Relaxed point defects in PtZn6O8 (Pnnm)

Each is one defect in a periodic cell, named by the atoms that it adds and removes. Nearby atoms may have rearranged, and its site needn't be the most stable one. Unless it was free, the lattice is the bulk crystal's, which may come from another functional.

One O vacancy (O95Pt12Zn72, charge +2), loosely relaxed in r2SCAN:
179
Lattice="9.5633 0 0 4.7816 0 -9.5147 0 22.7835 0" pbc="T T T"
Zn 9.827 13.131 -9.513
Zn 5.12 16.316 -9.51
Zn 9.901 16.308 -9.512
O 8.69 17.878 -9.507
O 13.471 17.887 -9.507
Zn 5.132 19.424 -9.513
Zn 9.911 19.418 -9.511
O 8.646 20.975 -9.513
O 13.429 20.991 -9.513
O 8.416 0.412 -7.927
O 13.198 0.453 -7.933
Zn 6.927 1.667 -7.913
Zn 11.658 1.66 -7.901
O 8.041 3.341 -7.935
O 12.803 3.362 -7.917
Zn 11.577 4.913 -7.942
O 8.04 6.515 -7.941
O 12.773 6.492 -7.909
Zn 6.824 8.102 -7.924
Zn 11.557 8.129 -7.911
O 8.12 9.575 -7.933
O 12.904 9.569 -7.937
Pt 7.19 11.397 -7.928
Pt 11.969 11.399 -7.93
O 6.25 13.193 -7.929
O 11.035 13.194 -7.927
Zn 7.52 14.737 -7.929
Zn 12.303 14.738 -7.928
O 6.299 16.288 -7.925
O 11.081 16.287 -7.926
Zn 7.51 17.848 -7.921
Zn 12.292 17.847 -7.92
O 6.301 19.423 -7.927
O 11.085 19.42 -7.926
Zn 7.436 21.033 -7.928
Zn 12.215 21.031 -7.927
O 5.966 22.373 -7.931
O 10.75 22.368 -7.925
Zn 7.074 4.928 -7.555
O 10.385 4.902 -6.366
O 5.644 8.031 -6.358
O 5.718 1.819 -6.347
O 10.495 1.804 -6.323
Zn 4.424 3.305 -6.332
Zn 9.229 3.294 -6.319
O 5.616 4.906 -6.347
Zn 4.421 6.511 -6.334
Zn 9.24 6.522 -6.324
O 10.427 8.054 -6.327
Zn 4.532 9.712 -6.343
Zn 9.306 9.724 -6.34
O 6.024 10.97 -6.344
O 10.805 10.974 -6.348
O 3.577 11.805 -6.345
O 8.356 11.808 -6.342
Zn 5.044 13.13 -6.341
Zn 9.826 13.132 -6.342
O 3.91 14.749 -6.342
O 8.69 14.748 -6.343
Zn 5.121 16.309 -6.339
Zn 9.902 16.307 -6.34
O 3.91 17.88 -6.336
O 8.691 17.876 -6.336
Zn 5.131 19.423 -6.34
Zn 9.913 19.417 -6.34
O 3.859 20.979 -6.347
O 8.64 20.968 -6.34
Pt 4.786 22.778 -6.344
Pt 9.571 22.762 -6.334
O 3.624 0.411 -4.757
O 8.405 0.411 -4.753
Zn 6.922 1.678 -4.77
O 3.236 3.362 -4.758
O 8.02 3.362 -4.763
Zn 11.586 4.913 -4.826
O 3.226 6.476 -4.758
O 8.014 6.473 -4.773
Zn 6.834 8.084 -4.785
O 3.332 9.576 -4.765
O 8.115 9.577 -4.758
Pt 2.4 11.397 -4.761
Pt 7.182 11.397 -4.756
O 6.249 13.196 -4.756
O 11.031 13.196 -4.756
Zn 2.739 14.736 -4.757
Zn 7.521 14.736 -4.757
O 6.3 16.287 -4.753
O 11.082 16.287 -4.754
O 6.302 19.418 -4.753
O 11.084 19.417 -4.755
Zn 2.653 21.031 -4.756
Zn 7.434 21.031 -4.753
O 5.957 22.356 -4.765
Zn 11.702 1.677 -4.748
Zn 6.806 4.913 -4.693
Zn 11.608 8.089 -4.749
Zn 2.73 17.846 -4.749
Zn 7.511 17.847 -4.75
O 10.739 22.355 -4.748
O 5.713 1.806 -3.195
O 10.497 1.82 -3.171
Zn 4.449 3.298 -3.208
Zn 9.206 3.307 -3.185
O 5.604 4.906 -3.155
O 10.396 4.908 -3.174
Zn 4.456 6.524 -3.214
Zn 9.203 6.514 -3.194
O 10.428 8.033 -3.168
O 5.647 8.054 -3.21
Zn 4.525 9.722 -3.183
Zn 9.315 9.713 -3.18
O 6.023 10.974 -3.167
O 10.807 10.971 -3.171
O 3.574 11.807 -3.177
O 8.358 11.805 -3.175
Zn 5.045 13.131 -3.17
Zn 9.826 13.131 -3.17
O 3.909 14.748 -3.17
O 8.691 14.749 -3.171
Zn 5.121 16.307 -3.169
Zn 9.903 16.309 -3.169
O 3.909 17.877 -3.164
O 8.692 17.881 -3.164
Zn 5.131 19.417 -3.168
Zn 9.912 19.424 -3.171
O 3.86 20.969 -3.169
O 8.641 20.979 -3.163
Pt 4.788 22.765 -3.176
Pt 9.568 22.778 -3.166
Zn 2.289 4.93 -1.965
O 3.631 0.417 -1.584
O 8.416 0.457 -1.578
Zn 2.14 1.671 -1.605
Zn 6.874 1.66 -1.617
O 3.259 3.344 -1.59
O 8.022 3.363 -1.599
Zn 6.798 4.915 -1.58
O 3.261 6.515 -1.592
O 7.997 6.493 -1.616
Zn 2.043 8.1 -1.601
Zn 6.783 8.129 -1.632
O 3.337 9.575 -1.59
O 8.125 9.571 -1.585
Pt 2.407 11.396 -1.588
Pt 7.188 11.399 -1.587
O 1.47 13.193 -1.584
O 6.253 13.194 -1.584
Zn 2.739 14.738 -1.586
Zn 7.521 14.739 -1.586
O 1.517 16.288 -1.581
O 6.3 16.288 -1.582
Zn 2.728 17.849 -1.579
Zn 7.511 17.847 -1.579
O 1.52 19.424 -1.583
O 6.303 19.42 -1.58
Zn 2.655 21.034 -1.583
Zn 7.433 21.03 -1.584
O 1.187 22.375 -1.584
O 5.971 22.368 -1.591
O 0.961 1.843 0.001
O 5.724 1.817 -0.001
Zn 8.959 2.93 -0.001
Zn 4.443 3.32 -0.005
O 5.62 4.906 -0.005
Zn 4.454 6.507 -0.009
Zn 8.933 6.866 -0.003
O 0.872 8.005 -0.005
O 5.66 8.045 -0.015
Zn 4.531 9.719 -0.005
Zn 9.313 9.763 -0.002
O 1.258 10.957 0.001
O 6.027 10.973 0
O 3.58 11.804 -0.002
O 8.365 11.809 -0.002
Zn 0.266 13.143 0.001
O 3.91 14.747 0.001
O 8.691 14.754 0.001
Pt 0.009 22.778 -0.002
Pt 4.794 22.772 -0.002

One O vacancy (O95Pt12Zn72, charge +1, atomic moments summing to 0.5 μB), loosely relaxed in r2SCAN:
179
Lattice="9.5633 0 0 4.7816 0 -9.5147 0 22.7835 0" pbc="T T T"
Pt 4.786 0.005 -9.512
O 10.496 1.815 -9.513
Zn 5.123 16.314 -9.513
O 8.695 17.88 -9.511
O 13.478 17.886 -9.511
O 8.638 20.974 -9.512
O 13.423 20.987 -9.512
Pt 9.568 22.779 -9.511
O 8.401 0.415 -7.927
O 13.184 0.433 -7.926
Zn 6.915 1.689 -7.92
Zn 11.683 1.691 -7.921
O 8.029 3.354 -7.939
O 12.822 3.365 -7.928
Zn 11.593 4.916 -7.928
O 8.031 6.495 -7.941
O 12.815 6.478 -7.93
Zn 6.824 8.075 -7.926
Zn 11.6 8.077 -7.927
O 8.11 9.576 -7.934
O 12.897 9.573 -7.935
Pt 7.179 11.392 -7.931
Pt 11.963 11.392 -7.932
O 6.245 13.197 -7.931
O 11.03 13.197 -7.929
Zn 7.52 14.732 -7.93
Zn 12.302 14.733 -7.93
O 6.305 16.291 -7.928
O 11.086 16.291 -7.928
Zn 7.513 17.859 -7.926
Zn 12.295 17.857 -7.925
O 6.302 19.424 -7.928
O 11.085 19.422 -7.929
Zn 7.431 21.049 -7.927
Zn 12.212 21.047 -7.926
O 5.959 22.376 -7.929
O 10.742 22.368 -7.926
Zn 6.898 4.924 -7.845
O 5.639 4.906 -6.373
Pt 4.784 -0.002 -6.34
O 5.714 1.815 -6.341
O 10.493 1.813 -6.34
Zn 4.432 3.324 -6.335
Zn 9.216 3.325 -6.337
O 10.413 4.904 -6.341
Zn 4.436 6.495 -6.337
Zn 9.224 6.496 -6.337
O 5.65 8.037 -6.349
O 10.433 8.039 -6.347
Zn 4.529 9.695 -6.344
Zn 9.31 9.696 -6.346
O 6.013 10.976 -6.345
O 10.796 10.976 -6.346
O 3.569 11.806 -6.347
O 8.349 11.808 -6.348
Zn 5.041 13.122 -6.343
Zn 9.823 13.122 -6.343
O 8.692 14.749 -6.344
O 3.911 14.75 -6.344
Zn 5.123 16.31 -6.342
Zn 9.904 16.308 -6.343
O 3.915 17.881 -6.34
O 8.696 17.879 -6.34
Zn 5.129 19.437 -6.342
Zn 9.912 19.434 -6.344
O 3.854 20.976 -6.343
O 8.636 20.972 -6.34
Pt 9.563 22.779 -6.341
O 3.615 0.413 -4.755
O 8.397 0.411 -4.753
Zn 6.916 1.698 -4.756
Zn 11.698 1.699 -4.756
O 3.252 3.36 -4.756
O 8.032 3.358 -4.76
Zn 11.605 4.918 -4.766
O 3.248 6.486 -4.758
O 8.027 6.487 -4.764
Zn 6.827 8.072 -4.764
Zn 11.61 8.071 -4.762
O 3.329 9.58 -4.761
O 8.11 9.581 -4.762
Pt 2.396 11.394 -4.76
Pt 7.179 11.396 -4.76
O 6.245 13.2 -4.758
O 11.027 13.2 -4.757
Zn 2.739 14.732 -4.758
Zn 7.52 14.732 -4.758
O 6.305 16.29 -4.756
O 11.086 16.29 -4.757
Zn 2.732 17.856 -4.754
Zn 7.514 17.856 -4.754
O 6.303 19.42 -4.756
O 11.084 19.42 -4.757
Zn 2.649 21.047 -4.755
Zn 7.431 21.046 -4.753
O 5.955 22.363 -4.758
O 10.735 22.364 -4.756
Zn 6.824 4.917 -4.749
O 5.712 1.811 -3.171
O 10.495 1.813 -3.172
Zn 4.435 3.323 -3.178
Zn 9.212 3.321 -3.18
O 5.63 4.904 -3.176
O 10.414 4.906 -3.152
Zn 4.443 6.497 -3.182
Zn 9.216 6.5 -3.184
O 5.652 8.041 -3.178
O 10.433 8.039 -3.178
Zn 4.529 9.697 -3.177
Zn 9.312 9.696 -3.18
O 6.014 10.977 -3.172
O 10.795 10.977 -3.173
O 3.568 11.808 -3.175
O 8.351 11.807 -3.175
Zn 5.042 13.123 -3.171
Zn 9.823 13.123 -3.171
O 3.91 14.75 -3.172
O 8.693 14.75 -3.172
Zn 5.123 16.308 -3.171
Zn 9.905 16.309 -3.171
O 3.914 17.879 -3.168
O 8.697 17.881 -3.168
Zn 5.13 19.433 -3.171
Zn 9.911 19.436 -3.173
O 3.854 20.972 -3.168
O 8.636 20.976 -3.165
Pt 4.783 22.777 -3.173
Pt 9.565 22.781 -3.17
Zn 2.104 4.924 -1.676
O 3.622 0.415 -1.582
O 8.403 0.432 -1.581
Zn 2.136 1.689 -1.596
Zn 6.902 1.69 -1.59
O 3.243 3.359 -1.58
O 8.038 3.364 -1.587
Zn 6.811 4.916 -1.588
O 3.246 6.49 -1.583
O 8.031 6.481 -1.593
Zn 2.046 8.077 -1.602
Zn 6.819 8.079 -1.598
O 3.33 9.578 -1.589
O 8.116 9.575 -1.589
Pt 2.399 11.393 -1.589
Pt 7.18 11.393 -1.588
O 1.463 13.197 -1.584
O 6.248 13.198 -1.585
Zn 2.738 14.733 -1.587
Zn 7.52 14.734 -1.587
O 1.523 16.291 -1.584
O 6.305 16.291 -1.584
Zn 2.732 17.859 -1.583
Zn 7.514 17.857 -1.583
O 1.52 19.424 -1.585
O 6.303 19.421 -1.584
Zn 2.648 21.049 -1.582
Zn 7.43 21.047 -1.582
O 1.177 22.377 -1.583
O 5.959 22.368 -1.586
O 0.938 1.841 -0.001
Zn 9.131 3.218 -0.001
Zn 4.436 3.328 -0.003
O 5.635 4.903 -0.001
Zn 4.447 6.49 -0.005
Zn 9.138 6.576 -0.005
O 0.869 8.004 -0.008
O 5.658 8.036 -0.005
Zn 4.531 9.693 -0.004
Zn 9.312 9.704 -0.005
O 1.237 10.961 -0.002
O 6.016 10.974 -0.002
O 3.571 11.803 -0.003
O 8.354 11.806 -0.004
Zn 0.258 13.127 0
Zn 5.042 13.12 0.001
O 3.911 14.748 0
O 8.692 14.754 0
Zn 5.122 16.309 0.001
Zn 0.349 19.44 0
Zn 5.129 19.434 0

One Zn vacancy (O96Pt12Zn71, charge -2), loosely relaxed in r2SCAN:
179
Lattice="9.5633 0 0 4.7816 0 -9.5147 0 22.7835 0" pbc="T T T"
O 5.982 10.966 -9.511
O 10.784 11.01 -9.511
O 8.225 11.971 -9.512
Zn 9.829 12.994 -9.512
O 8.727 14.752 -9.513
Zn 9.919 16.281 -9.514
O 8.631 20.963 -9.513
O 13.414 20.968 -9.513
Pt 9.559 22.78 -9.513
Zn 11.598 4.96 -7.953
Zn 6.844 8.101 -7.961
O 8.383 0.404 -7.927
O 13.165 0.408 -7.925
Zn 6.908 1.733 -7.927
Zn 11.69 1.74 -7.931
O 8.03 3.348 -7.922
O 12.814 3.356 -7.928
Zn 6.828 4.946 -7.93
O 8.03 6.481 -7.929
O 12.843 6.466 -7.907
Zn 11.604 8.093 -7.944
O 8.03 9.592 -7.894
O 12.901 9.599 -7.928
Pt 7.163 11.376 -7.935
Pt 11.958 11.399 -7.943
O 6.217 13.236 -7.925
O 11.024 13.219 -7.92
Zn 7.535 14.692 -7.949
Zn 12.302 14.712 -7.926
O 6.317 16.299 -7.93
O 11.097 16.307 -7.923
Zn 7.522 17.848 -7.93
Zn 12.304 17.854 -7.929
O 6.308 19.425 -7.928
O 11.089 19.427 -7.929
Zn 7.429 21.06 -7.926
Zn 12.211 21.062 -7.927
O 5.945 22.365 -7.928
O 10.728 22.364 -7.928
Zn 9.31 9.672 -6.474
Zn 9.231 6.516 -6.365
O 8.322 11.834 -6.351
Pt 4.777 0 -6.339
Pt 9.558 0.001 -6.342
O 5.701 1.806 -6.341
O 10.483 1.809 -6.343
Zn 4.428 3.363 -6.346
Zn 9.213 3.371 -6.343
O 5.653 4.887 -6.336
O 10.429 4.904 -6.346
Zn 4.445 6.489 -6.338
O 5.654 8.014 -6.35
O 10.46 8.035 -6.328
Zn 4.531 9.664 -6.332
O 6.005 10.951 -6.332
O 10.793 10.971 -6.348
O 3.567 11.818 -6.323
Zn 5.043 13.077 -6.342
Zn 9.823 13.072 -6.345
O 8.694 14.749 -6.343
O 3.908 14.754 -6.337
Zn 5.131 16.278 -6.347
Zn 9.908 16.28 -6.343
O 3.925 17.878 -6.343
O 8.705 17.879 -6.342
Zn 5.132 19.431 -6.343
Zn 9.913 19.431 -6.344
O 3.852 20.966 -6.341
O 8.634 20.967 -6.341
O 3.601 0.407 -4.755
O 8.384 0.407 -4.754
Zn 6.911 1.738 -4.757
Zn 11.692 1.738 -4.757
O 3.257 3.355 -4.758
O 8.039 3.355 -4.755
Zn 6.833 4.947 -4.753
Zn 11.616 4.948 -4.767
O 8.046 6.486 -4.775
Zn 6.842 8.087 -4.784
O 8.134 9.587 -4.781
Pt 2.398 11.378 -4.754
Pt 7.178 11.379 -4.758
O 6.236 13.201 -4.753
O 11.019 13.2 -4.757
Zn 2.739 14.698 -4.751
Zn 7.521 14.697 -4.761
O 6.312 16.293 -4.758
O 11.094 16.293 -4.757
Zn 2.738 17.846 -4.759
Zn 7.519 17.845 -4.756
O 6.308 19.421 -4.757
O 11.09 19.422 -4.758
Zn 2.647 21.059 -4.755
Zn 7.429 21.058 -4.755
O 5.948 22.364 -4.757
O 10.728 22.364 -4.757
O 3.263 6.488 -4.748
Zn 11.621 8.088 -4.742
O 3.352 9.585 -4.739
Pt 4.777 0.001 -3.171
Pt 9.558 -0.001 -3.168
O 5.701 1.809 -3.172
O 10.483 1.805 -3.172
Zn 4.431 3.371 -3.169
Zn 9.211 3.364 -3.167
O 5.645 4.906 -3.173
O 10.438 4.886 -3.18
Zn 4.447 6.518 -3.16
Zn 9.229 6.486 -3.186
O 5.68 8.035 -3.195
O 10.435 8.014 -3.174
Zn 9.311 9.664 -3.188
O 10.786 10.949 -3.179
O 6.01 10.969 -3.164
O 3.539 11.833 -3.161
O 8.347 11.816 -3.189
Zn 5.04 13.07 -3.165
Zn 9.823 13.075 -3.17
O 3.912 14.748 -3.168
O 8.69 14.754 -3.176
Zn 5.126 16.279 -3.172
Zn 9.914 16.278 -3.167
O 3.923 17.878 -3.174
O 8.707 17.877 -3.172
Zn 5.131 19.431 -3.172
Zn 9.913 19.43 -3.172
O 3.853 20.966 -3.171
O 8.634 20.965 -3.17
Zn 4.525 9.669 -3.045
O 3.601 0.404 -1.583
O 8.382 0.408 -1.584
Zn 2.127 1.733 -1.586
Zn 6.908 1.741 -1.585
O 3.248 3.348 -1.591
O 8.033 3.356 -1.587
Zn 2.048 4.947 -1.585
Zn 6.815 4.96 -1.568
O 3.251 6.483 -1.589
O 8.062 6.465 -1.615
Zn 2.061 8.103 -1.566
Zn 6.821 8.092 -1.574
O 3.248 9.594 -1.622
O 8.119 9.599 -1.59
Pt 2.38 11.377 -1.571
Pt 7.167 11.398 -1.57
O 1.435 13.235 -1.589
O 6.241 13.22 -1.59
Zn 2.754 14.688 -1.562
Zn 7.519 14.712 -1.588
O 1.537 16.296 -1.584
O 6.314 16.307 -1.592
Zn 2.741 17.847 -1.585
Zn 7.522 17.853 -1.587
O 1.527 19.424 -1.586
O 6.308 19.426 -1.587
Zn 2.648 21.059 -1.584
Zn 7.429 21.062 -1.585
O 1.165 22.364 -1.584
O 5.946 22.364 -1.586
Pt 9.557 0.002 0.001
O 0.919 1.807 0.001
O 5.7 1.8 0
Zn 4.416 3.356 0
Zn 9.206 3.363 0
O 0.865 4.888 0
O 5.627 4.866 -0.002
Zn 9.196 6.482 -0.003
Zn 4.438 6.573 -0.001
O 5.82 7.838 -0.001
O 0.85 8.004 -0.004
Zn 9.308 9.658 -0.002
O 8.341 11.848 -0.002
Zn 0.267 13.109 0.001
O 8.682 14.774 0
Zn 0.352 16.288 0
O 3.926 17.881 0
O 8.706 17.886 -0.001
Zn 0.352 19.437 0
Zn 5.132 19.432 0

One Zn vacancy (O96Pt12Zn71, charge -1, atomic moments summing to 0.9 μB), loosely relaxed in r2SCAN:
179
Lattice="9.5633 0 0 4.7816 0 -9.5147 0 22.7835 0" pbc="T T T"
Pt 14.338 -0.001 -9.513
O 5.706 1.803 -9.513
O 10.485 1.799 -9.514
Zn 9.209 3.35 -9.512
Zn 13.993 3.347 -9.513
O 5.996 10.941 -9.513
O 10.783 11.006 -9.509
O 13.123 11.834 -9.512
Zn 9.844 13.034 -9.513
Zn 5.038 13.116 -9.513
O 8.707 14.724 -9.511
Zn 9.904 16.28 -9.514
O 8.628 20.96 -9.513
O 13.41 20.967 -9.513
Pt 9.558 22.778 -9.512
Zn 11.607 4.95 -7.952
Zn 6.839 8.082 -7.962
Zn 11.601 8.082 -7.956
O 8.383 0.405 -7.927
O 13.166 0.41 -7.925
Zn 6.911 1.729 -7.926
Zn 11.692 1.735 -7.929
O 8.035 3.352 -7.923
O 12.819 3.358 -7.927
Zn 6.832 4.937 -7.929
O 8.03 6.491 -7.93
O 12.841 6.479 -7.911
O 8.022 9.597 -7.863
O 12.896 9.603 -7.925
Pt 7.18 11.361 -7.942
Pt 11.953 11.4 -7.934
O 6.227 13.207 -7.929
O 11.026 13.217 -7.919
Zn 7.524 14.706 -7.932
Zn 12.3 14.728 -7.928
O 6.313 16.288 -7.929
O 11.09 16.3 -7.928
Zn 7.517 17.854 -7.928
Zn 12.298 17.862 -7.931
O 6.305 19.419 -7.929
O 11.084 19.423 -7.93
Zn 7.426 21.062 -7.927
Zn 12.207 21.064 -7.927
O 5.943 22.362 -7.927
O 10.726 22.362 -7.927
O 10.43 4.909 -6.35
Zn 9.234 6.508 -6.365
O 5.656 8.028 -6.351
Zn 9.329 9.658 -6.449
O 6.025 10.962 -6.365
O 8.337 11.832 -6.362
Pt 4.775 0 -6.339
Pt 9.557 0.001 -6.342
O 5.703 1.807 -6.34
O 10.485 1.81 -6.342
Zn 4.43 3.355 -6.343
Zn 9.215 3.362 -6.341
O 5.652 4.895 -6.337
Zn 4.446 6.482 -6.338
O 10.465 8.038 -6.331
Zn 4.532 9.659 -6.337
O 10.795 10.979 -6.337
O 3.568 11.811 -6.319
Zn 5.038 13.104 -6.341
Zn 9.829 13.096 -6.339
O 8.696 14.748 -6.341
O 3.907 14.75 -6.339
Zn 5.126 16.295 -6.346
Zn 9.907 16.297 -6.343
O 3.921 17.877 -6.345
O 8.702 17.878 -6.342
Zn 5.13 19.441 -6.344
Zn 9.911 19.441 -6.344
O 3.848 20.966 -6.341
O 8.63 20.967 -6.34
O 3.601 0.41 -4.754
O 8.384 0.41 -4.754
Zn 6.911 1.734 -4.756
Zn 11.693 1.735 -4.757
O 3.257 3.36 -4.756
O 8.039 3.36 -4.754
Zn 6.834 4.941 -4.753
Zn 11.617 4.943 -4.769
O 8.047 6.495 -4.776
Zn 6.846 8.08 -4.78
O 8.138 9.594 -4.783
Pt 7.188 11.386 -4.765
O 6.242 13.199 -4.761
Zn 7.518 14.716 -4.761
O 6.308 16.291 -4.758
O 11.092 16.288 -4.757
Zn 2.736 17.855 -4.759
Zn 7.516 17.855 -4.757
O 6.305 19.42 -4.758
O 11.087 19.42 -4.758
Zn 2.644 21.064 -4.756
Zn 7.426 21.063 -4.755
O 5.945 22.364 -4.756
O 10.726 22.364 -4.756
O 3.263 6.497 -4.75
Zn 11.625 8.08 -4.747
O 3.358 9.593 -4.74
Pt 2.401 11.383 -4.747
O 11.019 13.196 -4.745
Zn 2.737 14.711 -4.75
Pt 4.775 0 -3.17
Pt 9.557 -0.001 -3.168
O 5.703 1.809 -3.171
O 10.486 1.805 -3.171
Zn 4.432 3.36 -3.168
Zn 9.214 3.354 -3.167
O 5.645 4.908 -3.173
O 10.438 4.893 -3.181
Zn 4.447 6.504 -3.162
Zn 9.231 6.477 -3.187
O 5.682 8.033 -3.195
O 10.434 8.029 -3.177
Zn 9.305 9.659 -3.18
O 6.015 10.976 -3.173
O 3.554 11.828 -3.153
O 8.361 11.802 -3.19
Zn 5.048 13.09 -3.171
Zn 9.811 13.113 -3.166
O 3.913 14.743 -3.168
O 8.686 14.759 -3.172
Zn 5.123 16.293 -3.172
Zn 9.91 16.299 -3.171
O 3.92 17.876 -3.173
O 8.703 17.878 -3.171
Zn 5.129 19.44 -3.174
Zn 9.912 19.442 -3.173
O 3.849 20.966 -3.171
O 8.63 20.966 -3.17
Zn 4.545 9.654 -3.071
O 10.817 10.944 -3.146
O 3.241 9.591 -1.652
O 3.602 0.404 -1.582
O 8.383 0.41 -1.582
Zn 2.129 1.727 -1.585
Zn 6.91 1.735 -1.584
O 3.253 3.351 -1.587
O 8.037 3.359 -1.586
Zn 2.05 4.935 -1.586
Zn 6.822 4.949 -1.573
O 3.249 6.489 -1.59
O 8.061 6.475 -1.613
Zn 2.052 8.077 -1.569
Zn 6.818 8.075 -1.571
O 8.112 9.598 -1.587
Pt 2.399 11.354 -1.571
Pt 7.174 11.399 -1.575
O 1.444 13.203 -1.585
O 6.245 13.215 -1.59
Zn 2.742 14.702 -1.576
Zn 7.516 14.729 -1.584
O 1.532 16.286 -1.585
O 6.305 16.3 -1.586
Zn 2.736 17.853 -1.586
Zn 7.516 17.862 -1.587
O 1.524 19.419 -1.587
O 6.302 19.423 -1.587
Zn 2.645 21.061 -1.584
Zn 7.425 21.064 -1.585
O 1.163 22.361 -1.584
O 5.944 22.362 -1.586
O 0.868 4.887 0
O 5.632 4.879 -0.004
Zn 9.201 6.462 -0.003
Zn 4.443 6.558 -0.002
O 5.784 7.884 -0.005
O 0.85 8.007 -0.005
Zn 9.297 9.643 0.001
O 3.434 11.95 -0.003
O 8.686 14.765 0
Zn 0.346 16.305 -0.001
O 3.921 17.868 0.001
O 8.702 17.883 -0.001
Zn 0.349 19.445 -0.001
Zn 5.128 19.434 -0.002

One interstitial O atom (O97Pt12Zn72, charge -2), loosely relaxed in r2SCAN:
181
Lattice="9.5633 0 0 4.7816 0 -9.5147 0 22.7835 0" pbc="T T T"
O 5.681 1.775 -9.509
O 10.479 1.776 -9.509
Zn 9.201 3.338 -9.512
Zn 13.966 3.321 -9.513
O 5.631 4.841 -9.513
O 10.415 4.873 -9.513
O 13.433 14.78 -9.511
Zn 5.114 16.293 -9.512
Zn 9.907 16.318 -9.514
O 8.692 17.895 -9.513
Zn 5.122 19.439 -9.513
Zn 9.909 19.441 -9.513
O 8.615 20.946 -9.507
O 13.388 20.947 -9.508
Pt 9.549 22.758 -9.505
Pt 14.316 22.764 -9.507
Zn 6.92 8.003 -8.02
O 8.367 0.359 -7.923
O 13.143 0.387 -7.922
Zn 6.892 1.682 -7.925
Zn 11.676 1.72 -7.923
O 8.041 3.254 -7.929
O 12.806 3.327 -7.925
Zn 6.811 4.839 -7.926
Zn 11.597 4.923 -7.928
O 12.837 6.427 -7.896
Zn 11.67 8.04 -7.91
O 12.882 9.628 -7.912
Pt 11.908 11.397 -7.945
Pt 7.164 11.488 -7.919
O 10.989 13.232 -7.948
O 6.169 13.309 -7.946
Zn 7.504 14.75 -7.932
Zn 12.282 14.726 -7.92
O 6.292 16.338 -7.927
O 11.082 16.318 -7.925
Zn 7.513 17.878 -7.929
Zn 12.298 17.866 -7.93
O 6.288 19.432 -7.925
O 11.073 19.42 -7.924
Zn 7.415 21.062 -7.92
Zn 12.194 21.057 -7.921
O 10.711 22.346 -7.915
O 5.921 22.35 -7.919
O 8.125 9.776 -7.805
O 8.071 6.229 -7.702
Zn 9.22 3.371 -6.361
Zn 4.519 6.506 -6.387
O 5.731 8.06 -6.408
Zn 4.577 9.684 -6.388
O 3.522 11.883 -6.381
Zn 9.813 13.149 -6.353
O 8.681 14.817 -6.35
O 5.683 1.794 -6.34
O 10.478 1.791 -6.337
Zn 4.405 3.351 -6.332
O 5.634 4.862 -6.322
O 10.491 4.851 -6.302
Zn 9.303 6.46 -6.281
O 10.484 8.037 -6.304
Zn 9.34 9.662 -6.33
O 10.757 11.013 -6.342
O 5.988 11.054 -6.334
O 8.288 11.973 -6.324
Zn 5.015 13.135 -6.349
O 3.885 14.8 -6.334
Zn 5.118 16.324 -6.343
Zn 9.904 16.338 -6.34
O 3.907 17.903 -6.34
O 8.689 17.91 -6.342
Zn 5.12 19.456 -6.34
Zn 9.905 19.459 -6.34
O 3.824 20.963 -6.332
O 8.61 20.963 -6.328
Pt 4.754 22.779 -6.334
Pt 9.542 22.778 -6.335
Zn 6.895 1.747 -4.757
O 8.043 3.339 -4.779
Zn 6.889 4.956 -4.798
O 3.306 6.514 -4.827
Zn 6.892 8.083 -4.814
O 3.348 9.646 -4.812
Pt 7.166 11.446 -4.751
Pt 11.945 11.442 -4.784
O 6.217 13.26 -4.758
O 10.999 13.259 -4.77
Zn 7.512 14.753 -4.769
O 6.298 16.333 -4.758
O 11.079 16.334 -4.752
Zn 2.73 17.886 -4.755
Zn 7.512 17.885 -4.757
O 6.288 19.438 -4.754
O 11.07 19.439 -4.753
Zn 7.404 21.079 -4.75
O 5.924 22.368 -4.754
O 3.581 0.405 -4.747
O 8.364 0.405 -4.748
Zn 11.675 1.747 -4.746
O 3.259 3.341 -4.734
Zn 11.666 4.959 -4.721
O 8.086 6.514 -4.701
Zn 11.67 8.082 -4.724
O 8.131 9.647 -4.737
Zn 2.729 14.753 -4.742
Zn 2.623 21.08 -4.749
O 10.704 22.368 -4.746
O 5.694 1.792 -3.168
O 10.463 1.794 -3.164
Zn 9.185 3.349 -3.178
Zn 4.433 3.373 -3.15
O 5.713 4.847 -3.217
O 10.412 4.862 -3.195
Zn 4.521 6.457 -3.244
O 5.701 8.036 -3.237
Zn 4.554 9.66 -3.218
Zn 9.357 9.685 -3.161
O 5.972 11.014 -3.193
O 10.768 11.056 -3.201
O 8.302 11.883 -3.155
O 3.503 11.98 -3.215
Zn 5.034 13.15 -3.171
Zn 9.797 13.134 -3.179
O 3.899 14.817 -3.162
O 8.668 14.8 -3.178
Zn 5.123 16.337 -3.168
Zn 9.899 16.325 -3.166
O 3.907 17.91 -3.17
O 8.689 17.904 -3.172
Zn 5.122 19.459 -3.168
Zn 9.902 19.457 -3.168
O 3.829 20.963 -3.171
O 8.606 20.963 -3.168
Pt 4.76 22.777 -3.166
Pt 9.536 22.778 -3.161
Zn 9.296 6.506 -3.142
O 10.511 8.06 -3.127
O 3.289 6.215 -1.826
O 3.342 9.778 -1.739
O 3.586 0.359 -1.573
O 8.36 0.388 -1.574
Zn 2.11 1.68 -1.579
Zn 6.893 1.721 -1.582
O 3.258 3.251 -1.579
O 8.023 3.327 -1.585
Zn 2.025 4.833 -1.59
Zn 6.813 4.923 -1.586
O 8.056 6.427 -1.628
Zn 6.886 8.038 -1.632
O 8.101 9.626 -1.631
Pt 7.128 11.396 -1.588
Pt 2.381 11.491 -1.618
O 6.209 13.232 -1.578
O 1.383 13.31 -1.579
Zn 2.721 14.748 -1.58
Zn 7.504 14.726 -1.589
O 1.51 16.338 -1.582
O 6.303 16.317 -1.586
Zn 2.731 17.878 -1.583
Zn 7.516 17.867 -1.585
O 1.507 19.432 -1.583
O 6.293 19.421 -1.584
Zn 2.634 21.062 -1.579
Zn 7.411 21.059 -1.58
O 1.14 22.35 -1.58
O 5.928 22.348 -1.585
Zn 2.132 7.997 -1.514
Zn 9.182 6.444 -0.004
Zn 4.4 6.468 -0.009
O 0.66 8.03 -0.003
O 3.283 7.991 -0.013
O 5.889 7.968 -0.012
Zn 4.471 9.509 -0.014
Zn 9.297 9.703 -0.013
O 5.939 10.944 -0.01
O 1.225 11.03 -0.01
O 8.299 11.814 -0.01
O 3.51 11.927 -0.012
Zn 0.208 13.105 -0.002
Zn 5.01 13.118 -0.005
O 3.894 14.804 0.001
O 8.693 17.885 0.001
